Relaxed structures from a DFT study of the etch step Br2(g) → Br (held as an anion, near the surface but with no covalent bond to it) + Br (on 3 Mo) (Br2 breaking its Br-Br bond) on monolayer MoS2, with one top S in 16 missing

They can include metastable forms, forms that only their symmetry keeps from distorting, and reference structures, such as a clean host or a free molecule. Many lattices were held, and may come from another functional. Learned potentials proposed many of the starting structures, and made any amorphous part.

A slab (2 Br, 16 Mo and 31 S atoms), relaxed in r2SCAN+rVV10 with the first atom held:
49
Lattice="12.6927 0 0 -6.3464 10.9922 0 0 0 20" pbc="T T F"
S 1.587 0.916 6.052
S 4.752 0.938 6.026
S 7.928 0.936 6.024
S 11.103 0.925 6.039
S -0.003 3.677 6.037
S 3.168 3.683 6.034
S 6.337 3.686 6.026
S 9.518 3.686 6.023
S -1.603 6.438 6.036
S 1.588 6.434 6.037
S 7.909 6.442 6.044
S -3.197 9.191 6.044
S -0.005 9.177 6.023
S 3.178 9.184 6.038
S 4.774 6.436 6.052
S 6.35 9.175 6.127
Mo -0.005 1.846 7.597
Mo 3.174 1.854 7.593
Mo 6.342 1.852 7.579
Mo 9.512 1.856 7.581
Mo -1.594 4.6 7.586
Mo 1.583 4.599 7.589
Mo 4.755 4.593 7.594
Mo 7.929 4.596 7.579
Mo 6.348 7.316 7.638
Mo -3.192 7.355 7.6
Mo -0.007 7.351 7.585
Mo 3.173 7.351 7.597
Mo -4.734 10.105 7.638
Mo -1.588 10.095 7.579
Mo 1.577 10.097 7.581
Mo 4.729 10.11 7.608
S 4.765 0.935 9.141
S 7.924 0.938 9.135
S -0.007 3.688 9.144
S 3.168 3.684 9.146
S 6.346 3.676 9.142
S 9.513 3.684 9.139
S -1.595 6.434 9.145
S 1.577 6.433 9.144
S -0.005 9.182 9.139
S 1.598 0.964 9.161
S 11.085 0.958 9.151
S 4.738 6.404 9.162
S 7.944 6.4 9.163
S -3.144 9.179 9.164
S 3.141 9.183 9.152
Br 6.348 9.175 9.455
Br -4.741 8.226 11.763
